Relaxed crystal structures

Li5Si3 (R-3m), relaxed in r2SCAN:
{"group": "R-3m", "cell": {"a": 8.354, "c": 12.844}, "sites": [["Si", "18h", 0.1641, 0.8359, 0.004], ["Li", "6c", 0, 0, 0.3618], ["Li", "6c", 0, 0, 0.1051], ["Li", "18h", 0.5066, 0.4934, 0.1131]]}

V5Si3 (I4/mcm), relaxed in r2SCAN:
{"group": "I4/mcm", "cell": {"a": 6.162, "c": 10.958}, "sites": [["V", "4c", 0, 0, 0], ["V", "16l", 0.1657, 0.6657, 0.1515], ["Si", "4a", 0, 0, 0.25], ["Si", "8h", 0.3674, 0.8674, 0]]}

Ti5Si3 (I4/mcm), relaxed in r2SCAN:
{"group": "I4/mcm", "cell": {"a": 6.545, "c": 11.479}, "sites": [["Ti", "4c", 0, 0, 0], ["Ti", "16l", 0.1666, 0.6666, 0.1506], ["Si", "4a", 0, 0, 0.25], ["Si", "8h", 0.3706, 0.8706, 0]]}

Be5Si3 (P63/mmc), relaxed in PBEsol:
{"group": "P6_3/mmc", "cell": {"a": 3.674, "c": 16.941}, "sites": [["Si", "2a", 0, 0, 0], ["Si", "4f", "1/3", "2/3", 0.1799], ["Be", "4f", "1/3", "2/3", 0.0476], ["Be", "4e", 0, 0, 0.1328], ["Be", "2d", "1/3", "2/3", 0.75]]}

Mo5Si3 (I4/mcm), relaxed in PBEsol:
{"group": "I4/mcm", "cell": {"a": 6.339, "c": 11.316}, "sites": [["Mo", "4c", 0, 0, 0], ["Mo", "16l", 0.1628, 0.6628, 0.1498], ["Si", "4a", 0, 0, 0.25], ["Si", "8h", 0.3663, 0.8663, 0]]}
